Relaxed structures from a DFT study of these cases:
- tricarbonyl(trimethylenemethane)ruthenium adsorbed on a full inhibitor layer of (dimethylamino)trimethylsilane (bound by SiMe3(NMe2) + H* → SiC3H9* + C2H7N; 2.5 per nm²) on amorphous Si2N2O with 1.7 NH2, 3.4 OH and 3.4 NH per nm²
- the reaction Ru(tmm)(CO)3 → Ru(tmm)(CO)2* + CO (Ru(tmm)(CO)3 = tricarbonyl(trimethylenemethane)ruthenium) at a full inhibitor layer of (dimethylamino)trimethylsilane (bound by SiMe3(NMe2) + H* → SiC3H9* + C2H7N; 2.5 per nm²) on amorphous Si2N2O with 1.7 NH2, 3.4 OH and 3.4 NH per nm²
- the reaction O-H* + Ru(tmm)(CO)3 → O-Ru(CO)3(tmm·H)* (Ru(tmm)(CO)3 = tricarbonyl(trimethylenemethane)ruthenium) at a full inhibitor layer of (dimethylamino)trimethylsilane (bound by SiMe3(NMe2) + H* → SiC3H9* + C2H7N; 2.5 per nm²) on amorphous Si2N2O with 1.7 NH2, 3.4 OH and 3.4 NH per nm²
- tricarbonyl(trimethylenemethane)ruthenium adsorbed on a full inhibitor layer of (dimethylamino)trimethylsilane (bound by SiMe3(NMe2) + H* → SiC3H9* + C2H7N; 2.5 per nm²), less one molecule per cell, on amorphous Si2N2O with 1.7 NH2, 3.4 OH and 3.4 NH per nm²
- the reaction Ru(tmm)(CO)3 → Ru(tmm)(CO)2* + CO (Ru(tmm)(CO)3 = tricarbonyl(trimethylenemethane)ruthenium) at a full inhibitor layer of (dimethylamino)trimethylsilane (bound by SiMe3(NMe2) + H* → SiC3H9* + C2H7N; 2.5 per nm²), less one molecule per cell, on amorphous Si2N2O with 1.7 NH2, 3.4 OH and 3.4 NH per nm²
- the reaction O-H* + Ru(tmm)(CO)3 → O-Ru(CO)3(tmm·H)* (Ru(tmm)(CO)3 = tricarbonyl(trimethylenemethane)ruthenium) at a full inhibitor layer of (dimethylamino)trimethylsilane (bound by SiMe3(NMe2) + H* → SiC3H9* + C2H7N; 2.5 per nm²), less one molecule per cell, on amorphous Si2N2O with 1.7 NH2, 3.4 OH and 3.4 NH per nm²

They can include metastable forms and reference structures, such as a clean host or a free molecule. Learned potentials proposed many of the starting structures, and made any amorphous part.

A slab (C16H54N38O21RuSi38), relaxed in r2SCAN+rVV10 with the first 43 atoms held:
168
Lattice="10.922 0 0 0.0679 10.7905 0 0 0 32.5" pbc="T T F"
H 0.708 9.594 6
H 10.115 7.177 6.79
N 0.896 10.101 6.853
H 7.609 5.787 6.981
H 4.85 7.588 7.139
H 3.106 3.447 7.18
H 0.412 4.178 7.151
H 6.426 8.573 7.28
H 3.903 5.499 7.486
H 7.761 3.693 7.649
O 9.733 1.228 7.785
H 4.053 0.94 7.923
N 7.094 8.241 7.956
Si 10.594 10.637 7.956
N 2.712 3.195 8.079
Si 4.576 6.609 8.206
Si 7.427 6.565 8.23
Si 10.137 7.73 8.165
N 9.49 9.339 8.226
N 7.232 0.273 8.261
Si 1.631 9.395 8.302
H 3.095 9.39 8.338
N 7.762 3.069 8.437
Si 1.142 3.917 8.402
H 6.286 0.528 8.525
Si 8.35 1.501 8.583
N 0.922 7.84 8.628
Si 3.59 1.934 8.909
Si 7.85 9.495 8.861
N 6.018 6.035 9.082
N 8.939 6.819 9.06
N 0.775 10.541 9.269
N 3.588 7.161 9.469
O 0.424 2.97 9.571
N 1.164 5.246 9.554
Si 1.85 6.815 9.665
O 4.874 2.335 9.835
O 2.588 1.441 10.069
Si 8.107 3.356 10.133
N 8.503 1.684 10.305
N 9.365 4.446 10.44
Si 9.002 6.091 10.548
Si 0.161 4.258 10.594
Si 1.449 0.449 10.611
N 7.657 9.651 10.616
Si 6.163 5.467 10.731
N 6.687 3.83 10.951
Si 3.834 7.178 11.176
Si 7.766 0.533 11.252
Si 5.562 2.573 11.297
O 10.34 6.616 11.28
N 2.099 7.262 11.343
O 2.444 10.039 11.256
N 7.526 6.309 11.389
O 4.796 5.896 11.498
N 0.435 1.041 11.914
N 6.27 1.107 11.959
O 4.404 8.391 12.089
Si 1.797 8.791 12.052
N 0.129 9.123 12.106
O 4.613 3.399 12.312
N 0.434 4.021 12.326
Si 7.962 9.2 12.331
Si 10.427 7.64 12.548
N 8.789 10.727 12.541
Si 10.454 10.627 12.72
Si 0.859 2.423 12.881
Si 8.016 6.405 13.029
N 8.834 7.906 12.98
N 2.485 2.252 13.293
Si 5.952 0.167 13.443
N 6.653 9.306 13.45
Si 3.709 3.385 13.634
Si 3.993 8.973 13.605
Si 10.772 5.075 13.707
N 9.017 5.15 13.744
N 0.378 6.744 13.691
N 2.316 8.69 13.689
N 4.343 10.664 13.7
O 3.221 4.808 14.231
Si 3.293 1.117 14.336
O 0.05 2.16 14.309
N 6.884 6.415 14.28
O 10.655 10.515 14.368
O 6.617 1.01 14.679
Si 1.376 7.699 14.743
Si 6.404 8.031 14.711
N 4.399 2.381 14.845
O 6.793 3.718 14.785
N 4.732 8.143 14.874
Si 7.751 5.02 14.958
N 0.619 4.584 15.17
Si 0.409 0.876 15.253
Si 6.028 2.388 15.345
H 4.165 7.427 15.324
N 2.084 0.555 15.375
Si 2.233 5.047 15.533
H 10.79 9.137 15.458
H 0.31 3.708 15.564
N 2.336 6.732 15.783
O 0.499 8.519 15.86
H 2.358 10.531 15.941
O 7.137 8.317 16.127
H 8.1 0.238 16.174
N 8.383 5.06 16.539
H 9.246 5.581 16.645
O 10.766 1.019 16.749
H 2.094 6.984 16.735
H 4.924 10.537 16.704
H 5.463 5.099 16.754
O 2.705 4.31 16.901
N 6.24 2.46 17.034
H 9.216 10.097 17.232
C 8.252 10.602 17.172
H 7.148 2.8 17.325
H 7.746 5.313 17.283
H 5.058 6.687 17.43
Si 6.975 9.309 17.431
H 6.001 1.648 17.583
C 5.225 9.953 17.578
C 5.137 5.622 17.655
H 4.513 9.129 17.67
H 8.186 0.623 17.897
H 2.804 1.304 17.853
H 0.636 3.642 18.168
Si 3.523 4.886 18.229
H 2.334 10.448 18.211
Si 0.352 1.19 18.321
H 5.909 5.489 18.419
C 2.142 0.71 18.482
H 9.89 3.201 18.513
H 5.115 10.579 18.47
H 2.608 7.193 18.69
C 10.931 2.965 18.752
H 8.39 7.945 18.907
H 4.354 2.679 18.997
C 7.378 8.347 18.976
H 1.431 5.938 19.102
C 2.494 6.188 19.105
H 6.686 7.523 19.153
H 10.49 9.81 19.2
C 3.801 3.505 19.44
O 9.769 5.959 19.397
C 10.377 0.065 19.515
H 2.466 0.81 19.521
H 9.333 0.322 19.687
H 2.857 3.127 19.836
H 0.169 3.175 19.812
H 7.343 9.006 19.848
O 7.184 2.087 19.986
H 2.814 6.25 20.15
C 9.096 5.44 20.162
H 4.383 3.892 20.281
H 10.905 0.137 20.472
C 7.5 3.049 20.521
O 5.519 6.238 21.347
C 6.477 5.613 21.377
Ru 8.073 4.571 21.526
H 10.774 4.008 22.257
H 9.772 2.482 22.476
C 9.818 3.564 22.507
H 9.9 6.182 23.014
C 8.963 5.693 23.249
C 8.943 4.27 23.391
H 7.546 2.617 23.541
C 7.643 3.696 23.544
H 8.245 6.283 23.804
H 6.895 4.24 24.108

A slab (C16H54N38O21RuSi38), relaxed in r2SCAN+rVV10 with the first 43 atoms held:
168
Lattice="10.922 0 0 0.0679 10.7905 0 0 0 32.5" pbc="T T F"
H 0.708 9.594 6
H 10.115 7.177 6.79
N 0.896 10.101 6.853
H 7.609 5.787 6.981
H 4.85 7.588 7.139
H 3.106 3.447 7.18
H 0.412 4.178 7.151
H 6.426 8.573 7.28
H 3.903 5.499 7.486
H 7.761 3.693 7.649
O 9.733 1.228 7.785
H 4.053 0.94 7.923
N 7.094 8.241 7.956
Si 10.594 10.637 7.956
N 2.712 3.195 8.079
Si 4.576 6.609 8.206
Si 7.427 6.565 8.23
Si 10.137 7.73 8.165
N 9.49 9.339 8.226
N 7.232 0.273 8.261
Si 1.631 9.395 8.302
H 3.095 9.39 8.338
N 7.762 3.069 8.437
Si 1.142 3.917 8.402
H 6.286 0.528 8.525
Si 8.35 1.501 8.583
N 0.922 7.84 8.628
Si 3.59 1.934 8.909
Si 7.85 9.495 8.861
N 6.018 6.035 9.082
N 8.939 6.819 9.06
N 0.775 10.541 9.269
N 3.588 7.161 9.469
O 0.424 2.97 9.571
N 1.164 5.246 9.554
Si 1.85 6.815 9.665
O 4.874 2.335 9.835
O 2.588 1.441 10.069
Si 8.107 3.356 10.133
N 8.503 1.684 10.305
N 9.365 4.446 10.44
Si 9.002 6.091 10.548
Si 0.161 4.258 10.594
Si 1.45 0.448 10.611
N 7.657 9.651 10.614
Si 6.163 5.465 10.729
N 6.688 3.829 10.95
Si 3.834 7.173 11.176
Si 7.767 0.533 11.253
Si 5.563 2.573 11.298
O 10.34 6.621 11.278
N 2.1 7.261 11.343
O 2.444 10.037 11.257
N 7.525 6.307 11.387
O 4.792 5.887 11.494
N 0.433 1.038 11.915
N 6.276 1.111 11.966
O 4.413 8.378 12.095
Si 1.8 8.789 12.055
N 0.132 9.121 12.122
O 4.622 3.4 12.32
N 0.429 4.023 12.326
Si 7.963 9.196 12.325
N 8.789 10.723 12.539
Si 10.424 7.636 12.552
Si 10.452 10.627 12.726
Si 0.855 2.426 12.875
Si 8.011 6.396 13.029
N 8.829 7.901 12.981
N 2.485 2.253 13.275
Si 5.96 0.166 13.447
N 6.653 9.305 13.441
Si 3.702 3.385 13.631
Si 4.007 8.97 13.606
Si 10.764 5.07 13.716
N 0.378 6.737 13.69
N 2.33 8.682 13.688
N 4.349 10.664 13.686
N 9.008 5.152 13.756
O 3.218 4.8 14.245
Si 3.288 1.11 14.312
O 0.048 2.166 14.301
N 6.863 6.399 14.267
O 10.636 10.522 14.38
O 6.612 1 14.7
Si 1.384 7.689 14.735
Si 6.42 8.031 14.7
N 4.381 2.377 14.845
O 6.824 3.669 14.828
N 4.749 8.167 14.899
Si 7.733 5.01 14.969
Si 0.411 0.887 15.243
N 0.624 4.577 15.168
N 2.079 0.526 15.333
H 4.181 7.434 15.32
Si 5.997 2.37 15.363
H 10.814 9.149 15.43
Si 2.229 5.042 15.546
H 0.253 3.773 15.649
N 2.348 6.73 15.772
O 0.509 8.524 15.847
H 2.329 10.449 15.822
O 7.231 8.319 16.069
H 7.919 0.311 16.381
N 8.334 5.066 16.547
H 2.135 7.012 16.722
O 10.81 1.057 16.753
H 8.911 5.85 16.816
O 2.679 4.323 16.936
N 6.091 2.402 17.073
H 5.012 10.241 17.097
H 9.269 10.174 17.125
H 4.845 6.571 17.215
H 7.762 4.755 17.317
C 8.265 10.562 17.285
H 7.01 2.278 17.477
Si 7.159 9.104 17.509
H 5.438 1.798 17.555
H 5.575 5.025 17.676
H 2.807 1.717 17.77
C 5.403 9.608 17.899
C 4.885 5.809 17.994
H 4.732 8.752 17.994
H 2.751 10.757 18.009
H 8.251 0.474 18.118
Si 0.467 1.005 18.311
Si 3.24 5.025 18.337
C 2.329 0.937 18.363
H 0.18 3.44 18.641
H 0.976 6.08 18.578
H 8.917 7.787 18.624
H 0.176 9.367 18.572
H 2.234 7.313 18.725
H 7.347 7.002 18.831
C 7.855 7.967 18.816
H 5.357 10.171 18.836
H 5.287 6.272 18.899
H 9.629 2.565 19.044
C 1.979 6.277 18.967
C 10.719 2.539 19.128
C 10.908 10.245 19.197
H 2.653 1.031 19.404
H 4.202 2.997 19.376
H 9.859 10.228 19.485
O 7.387 4.145 19.593
C 3.481 3.758 19.673
H 7.774 8.408 19.814
H 2.554 3.268 19.971
H 1.917 6.221 20.057
H 0.588 10.137 20.105
H 7.56 0.384 20.165
H 0.052 2.588 20.19
H 5.228 1.124 20.302
C 7.251 3.497 20.528
H 3.886 4.273 20.55
C 7.617 0.434 21.245
C 5.322 1.153 21.38
H 8.508 0.014 21.694
H 4.402 1.301 21.931
C 6.399 0.44 21.993
Ru 7.023 2.425 22.09
C 8.716 2.861 22.867
C 5.966 3.705 23.039
O 9.737 3.078 23.335
C 6.551 0.66 23.397
O 5.294 4.438 23.605
H 7.415 0.246 23.9
H 5.664 0.793 24.003

A slab (C16H54N38O21RuSi38), relaxed in r2SCAN+rVV10 with the first 43 atoms held:
168
Lattice="10.922 0 0 0.0679 10.7905 0 0 0 32.5" pbc="T T F"
H 0.708 9.594 6
H 10.115 7.177 6.79
N 0.896 10.101 6.853
H 7.609 5.787 6.981
H 4.85 7.588 7.139
H 3.106 3.447 7.18
H 0.412 4.178 7.151
H 6.426 8.573 7.28
H 3.903 5.499 7.486
H 7.761 3.693 7.649
O 9.733 1.228 7.785
H 4.053 0.94 7.923
N 7.094 8.241 7.956
Si 10.594 10.637 7.956
N 2.712 3.195 8.079
Si 4.576 6.609 8.206
Si 7.427 6.565 8.23
Si 10.137 7.73 8.165
N 9.49 9.339 8.226
N 7.232 0.273 8.261
Si 1.631 9.395 8.302
H 3.095 9.39 8.338
N 7.762 3.069 8.437
Si 1.142 3.917 8.402
H 6.286 0.528 8.525
Si 8.35 1.501 8.583
N 0.922 7.84 8.628
Si 3.59 1.934 8.909
Si 7.85 9.495 8.861
N 6.018 6.035 9.082
N 8.939 6.819 9.06
N 0.775 10.541 9.269
N 3.588 7.161 9.469
O 0.424 2.97 9.571
N 1.164 5.246 9.554
Si 1.85 6.815 9.665
O 4.874 2.335 9.835
O 2.588 1.441 10.069
Si 8.107 3.356 10.133
N 8.503 1.684 10.305
N 9.365 4.446 10.44
Si 9.002 6.091 10.548
Si 0.161 4.258 10.594
Si 1.449 0.448 10.612
N 7.657 9.651 10.614
Si 6.162 5.465 10.729
N 6.687 3.829 10.951
Si 3.833 7.175 11.178
Si 7.767 0.532 11.252
Si 5.564 2.571 11.297
O 10.339 6.619 11.279
N 2.099 7.262 11.343
O 2.443 10.038 11.257
N 7.526 6.307 11.386
O 4.793 5.89 11.496
N 0.434 1.039 11.916
N 6.272 1.107 11.96
O 4.407 8.381 12.1
Si 1.799 8.79 12.055
N 0.13 9.122 12.116
O 4.62 3.395 12.318
N 0.43 4.022 12.326
Si 7.962 9.198 12.327
N 8.789 10.723 12.54
Si 10.424 7.638 12.551
Si 10.452 10.627 12.725
Si 0.855 2.425 12.88
Si 8.01 6.397 13.027
N 8.828 7.901 12.981
N 2.483 2.254 13.289
Si 5.954 0.167 13.444
N 6.65 9.305 13.442
Si 3.706 3.384 13.633
Si 4 8.974 13.612
Si 10.769 5.073 13.711
N 0.376 6.741 13.692
N 2.322 8.689 13.691
N 4.343 10.667 13.697
N 9.011 5.15 13.753
O 3.225 4.809 14.227
Si 3.285 1.115 14.331
O 0.043 2.165 14.305
N 6.862 6.401 14.263
O 10.644 10.519 14.376
O 6.619 1.007 14.684
Si 1.377 7.697 14.741
Si 6.415 8.031 14.699
N 4.388 2.38 14.849
O 6.811 3.694 14.851
N 4.745 8.168 14.898
Si 7.742 5.021 14.968
N 0.63 4.582 15.166
Si 0.398 0.885 15.254
H 4.172 7.449 15.335
N 2.073 0.553 15.367
Si 6.008 2.37 15.362
Si 2.241 5.05 15.531
H 10.794 9.141 15.451
H 0.29 3.742 15.606
N 2.346 6.735 15.773
O 0.495 8.515 15.856
H 2.338 10.516 15.917
O 7.217 8.305 16.076
H 7.897 0.277 16.408
N 8.385 5.094 16.539
H 9.119 5.774 16.687
H 2.125 6.997 16.727
O 10.758 1.034 16.752
O 2.715 4.321 16.903
H 5.048 6.372 17.04
N 6.149 2.375 17.068
H 4.925 10.109 17.184
H 7.736 5.117 17.312
H 9.226 10.237 17.297
C 8.189 10.562 17.346
H 7.1 2.417 17.412
H 5.668 4.759 17.461
Si 7.137 9.065 17.529
H 5.673 1.625 17.552
H 2.834 1.402 17.804
C 5.084 5.61 17.82
H 0.658 3.729 18.034
C 5.37 9.487 17.967
H 4.742 8.599 18.068
H 8.037 0.484 18.166
H 2.372 10.541 18.171
Si 0.385 1.287 18.305
Si 3.414 4.942 18.279
C 2.182 0.804 18.441
H 9.922 3.307 18.455
H 8.948 7.736 18.527
C 0.048 3.08 18.665
H 5.573 6.043 18.695
H 2.514 7.278 18.658
C 7.91 7.94 18.807
H 1.257 6.052 18.898
H 7.386 6.988 18.898
H 5.322 10.036 18.913
C 2.32 6.27 19.035
H 4.253 2.795 19.191
H 10.49 9.961 19.297
H 7.071 4.075 19.413
H 2.513 0.904 19.477
C 10.431 0.228 19.569
C 3.638 3.616 19.559
H 0.242 3.335 19.71
H 9.407 0.538 19.773
H 7.919 8.412 19.794
H 2.691 3.212 19.916
H 2.506 6.308 20.112
H 6.79 2.475 20.263
C 7.268 3.447 20.273
H 8.814 5.629 20.257
H 4.155 4.061 20.414
H 0.072 0.321 20.504
C 8.49 3.613 20.998
C 8.957 4.961 21.098
O 5.43 6.887 21.25
C 6.044 6 21.637
H 9.813 5.168 21.728
H 8.147 1.857 22.226
C 8.587 2.846 22.2
Ru 7.079 4.511 22.238
H 9.433 3.008 22.856
C 5.612 3.486 22.916
O 4.749 2.834 23.29
C 7.623 5.282 23.902
O 7.994 5.734 24.885

A slab (C9H48N38O18Si38), relaxed in r2SCAN+rVV10 with the first 43 atoms held:
151
Lattice="10.922 0 0 0.0679 10.7905 0 0 0 27.5" pbc="T T F"
H 0.708 9.594 6
H 10.115 7.177 6.79
N 0.896 10.101 6.853
H 7.609 5.787 6.981
H 4.85 7.588 7.139
H 3.106 3.447 7.18
H 0.412 4.178 7.151
H 6.426 8.573 7.28
H 3.903 5.499 7.486
H 7.761 3.693 7.649
O 9.733 1.228 7.785
H 4.053 0.94 7.923
N 7.094 8.241 7.956
Si 10.594 10.637 7.956
N 2.712 3.195 8.079
Si 4.576 6.609 8.206
Si 7.427 6.565 8.23
Si 10.137 7.73 8.165
N 9.49 9.339 8.226
N 7.232 0.273 8.261
Si 1.631 9.395 8.302
H 3.095 9.39 8.338
N 7.762 3.069 8.437
Si 1.142 3.917 8.402
H 6.286 0.528 8.525
Si 8.35 1.501 8.583
N 0.922 7.84 8.628
Si 3.59 1.934 8.909
Si 7.85 9.495 8.861
N 6.018 6.035 9.082
N 8.939 6.819 9.06
N 0.775 10.541 9.269
N 3.588 7.161 9.469
O 0.424 2.97 9.571
N 1.164 5.246 9.554
Si 1.85 6.815 9.665
O 4.874 2.335 9.835
O 2.588 1.441 10.069
Si 8.107 3.356 10.133
N 8.503 1.684 10.305
N 9.365 4.446 10.44
Si 9.002 6.091 10.548
Si 0.161 4.258 10.594
Si 1.449 0.449 10.611
N 7.658 9.652 10.615
Si 6.161 5.465 10.73
N 6.687 3.829 10.951
Si 3.833 7.177 11.177
Si 7.768 0.533 11.253
Si 5.563 2.571 11.298
O 10.339 6.62 11.278
N 2.098 7.263 11.342
O 2.442 10.038 11.256
N 7.526 6.308 11.385
O 4.793 5.893 11.496
N 0.435 1.04 11.915
N 6.272 1.106 11.962
O 4.404 8.387 12.094
Si 1.797 8.791 12.054
N 0.129 9.125 12.116
O 4.619 3.397 12.317
N 0.435 4.023 12.324
Si 7.962 9.199 12.33
Si 10.425 7.64 12.549
N 8.789 10.725 12.543
Si 10.453 10.63 12.729
Si 0.861 2.425 12.878
Si 8.013 6.4 13.025
N 8.83 7.902 12.979
N 2.488 2.251 13.291
Si 5.952 0.163 13.445
N 6.652 9.303 13.446
Si 3.711 3.382 13.637
Si 3.994 8.971 13.609
N 9.014 5.148 13.742
Si 10.77 5.074 13.706
N 0.376 6.742 13.69
N 2.317 8.69 13.69
N 4.343 10.663 13.7
O 3.224 4.804 14.233
Si 3.291 1.114 14.336
O 0.049 2.168 14.302
N 6.873 6.404 14.267
O 10.649 10.525 14.379
O 6.615 0.999 14.688
Si 1.375 7.698 14.741
Si 6.407 8.025 14.703
O 6.796 3.707 14.815
N 4.398 2.377 14.851
N 4.736 8.15 14.883
Si 7.748 5.017 14.958
N 0.62 4.585 15.168
Si 0.404 0.892 15.257
H 4.169 7.43 15.326
N 2.078 0.554 15.37
Si 6.025 2.374 15.358
Si 2.232 5.047 15.531
H 10.784 9.131 15.465
H 0.295 3.724 15.582
N 2.339 6.732 15.776
O 0.496 8.512 15.861
H 2.347 10.528 15.935
O 7.17 8.296 16.104
H 8.081 0.21 16.237
N 8.395 5.07 16.53
H 9.2 5.674 16.642
H 5.444 5.096 16.732
H 2.104 6.988 16.728
O 10.77 1.07 16.753
O 2.697 4.316 16.905
H 4.976 10.424 16.867
N 6.223 2.415 17.053
H 9.271 10.093 17.238
C 8.283 10.55 17.219
H 7.756 5.206 17.3
H 7.147 2.697 17.357
H 5.058 6.703 17.367
Si 7.058 9.203 17.47
H 5.948 1.591 17.569
C 5.127 5.644 17.621
C 5.308 9.822 17.717
H 2.834 1.42 17.808
H 4.599 8.996 17.815
H 8.204 0.551 17.967
H 0.582 3.718 18.142
Si 3.511 4.93 18.219
H 2.398 10.556 18.188
Si 0.384 1.26 18.317
C 2.19 0.819 18.449
H 5.9 5.525 18.383
H 9.876 3.242 18.619
H 2.604 7.256 18.631
H 5.226 10.43 18.624
H 8.512 7.646 18.712
C 10.937 3.028 18.77
C 7.566 8.152 18.928
H 1.409 6.014 19.032
H 4.378 2.769 19.06
C 2.474 6.257 19.055
H 6.825 7.396 19.189
H 10.571 9.857 19.178
C 10.462 0.104 19.517
H 2.521 0.933 19.484
C 3.806 3.597 19.475
H 9.422 0.348 19.732
H 0.258 3.238 19.815
H 7.727 8.779 19.809
H 2.871 3.213 19.884
H 2.763 6.33 20.108
H 4.38 4.028 20.3
H 0.094 0.16 20.459

A slab (C9H48N38O18Si38), relaxed in r2SCAN+rVV10 with the first 43 atoms held:
151
Lattice="10.922 0 0 0.0679 10.7905 0 0 0 27.5" pbc="T T F"
H 0.708 9.594 6
H 10.115 7.177 6.79
N 0.896 10.101 6.853
H 7.609 5.787 6.981
H 4.85 7.588 7.139
H 3.106 3.447 7.18
H 0.412 4.178 7.151
H 6.426 8.573 7.28
H 3.903 5.499 7.486
H 7.761 3.693 7.649
O 9.733 1.228 7.785
H 4.053 0.94 7.923
N 7.094 8.241 7.956
Si 10.594 10.637 7.956
N 2.712 3.195 8.079
Si 4.576 6.609 8.206
Si 7.427 6.565 8.23
Si 10.137 7.73 8.165
N 9.49 9.339 8.226
N 7.232 0.273 8.261
Si 1.631 9.395 8.302
H 3.095 9.39 8.338
N 7.762 3.069 8.437
Si 1.142 3.917 8.402
H 6.286 0.528 8.525
Si 8.35 1.501 8.583
N 0.922 7.84 8.628
Si 3.59 1.934 8.909
Si 7.85 9.495 8.861
N 6.018 6.035 9.082
N 8.939 6.819 9.06
N 0.775 10.541 9.269
N 3.588 7.161 9.469
O 0.424 2.97 9.571
N 1.164 5.246 9.554
Si 1.85 6.815 9.665
O 4.874 2.335 9.835
O 2.588 1.441 10.069
Si 8.107 3.356 10.133
N 8.503 1.684 10.305
N 9.365 4.446 10.44
Si 9.002 6.091 10.548
Si 0.161 4.258 10.594
Si 1.45 0.448 10.611
N 7.655 9.652 10.613
Si 6.163 5.465 10.729
N 6.687 3.829 10.951
Si 3.834 7.174 11.177
Si 7.766 0.534 11.253
Si 5.563 2.573 11.298
O 10.34 6.619 11.279
N 2.1 7.261 11.343
O 2.444 10.038 11.258
N 7.526 6.308 11.387
O 4.793 5.89 11.495
N 0.432 1.038 11.914
N 6.274 1.111 11.966
O 4.41 8.38 12.096
Si 1.8 8.789 12.055
N 0.131 9.12 12.115
O 4.617 3.399 12.317
N 0.428 4.022 12.327
Si 7.962 9.198 12.325
N 8.788 10.723 12.538
Si 10.425 7.637 12.551
Si 10.452 10.625 12.722
Si 0.852 2.424 12.877
Si 8.011 6.399 13.028
N 8.83 7.903 12.98
N 2.482 2.252 13.28
Si 5.957 0.167 13.449
N 6.65 9.305 13.439
Si 3.7 3.385 13.629
Si 4.004 8.972 13.609
Si 10.765 5.071 13.715
N 0.377 6.739 13.692
N 2.326 8.684 13.69
N 4.346 10.665 13.691
N 9.01 5.154 13.754
O 3.219 4.803 14.237
Si 3.285 1.112 14.319
O 0.043 2.161 14.303
N 6.865 6.403 14.267
O 10.64 10.513 14.373
O 6.614 1 14.699
Si 1.382 7.691 14.739
Si 6.419 8.034 14.7
N 4.381 2.38 14.845
O 6.822 3.671 14.811
N 4.748 8.166 14.897
Si 7.732 5.009 14.962
Si 0.402 0.878 15.244
N 0.627 4.576 15.166
N 2.075 0.537 15.346
H 4.179 7.439 15.326
Si 6 2.373 15.357
Si 2.233 5.042 15.541
H 10.8 9.134 15.452
H 0.263 3.761 15.633
N 2.348 6.728 15.775
O 0.509 8.517 15.858
H 2.333 10.478 15.864
O 7.226 8.327 16.071
H 7.893 0.323 16.445
N 8.33 5.058 16.544
O 10.777 1.026 16.747
H 2.126 7.001 16.725
H 8.898 5.85 16.814
O 2.693 4.315 16.924
N 6.11 2.413 17.066
H 4.964 10.194 17.103
H 4.941 6.454 17.169
H 7.722 4.778 17.299
H 9.226 10.234 17.277
H 7.03 2.237 17.449
C 8.198 10.577 17.363
Si 7.123 9.09 17.522
H 5.447 1.823 17.553
H 5.63 4.922 17.734
H 2.819 1.596 17.753
C 5.355 9.56 17.904
C 4.946 5.735 17.989
H 4.693 8.696 17.986
H 2.578 10.672 18.073
H 8.08 0.472 18.212
Si 0.417 1.154 18.308
H 0.354 3.624 18.273
Si 3.285 4.981 18.328
C 2.263 0.9 18.381
H 8.906 7.789 18.6
H 2.265 7.276 18.669
H 9.723 2.952 18.756
H 1.037 6.006 18.753
H 7.353 6.978 18.835
C 7.845 7.951 18.813
H 5.296 10.121 18.842
C 10.804 2.845 18.876
H 5.322 6.243 18.88
C 2.073 6.252 19.003
H 10.839 9.625 18.97
H 4.196 2.902 19.345
H 2.599 1.006 19.415
C 10.718 10.613 19.422
C 3.51 3.693 19.649
H 9.671 10.733 19.693
H 7.779 8.388 19.813
H 0.124 3.029 19.926
H 2.57 3.237 19.961
H 2.147 6.266 20.094
H 0.384 10.623 20.344
H 3.943 4.193 20.52
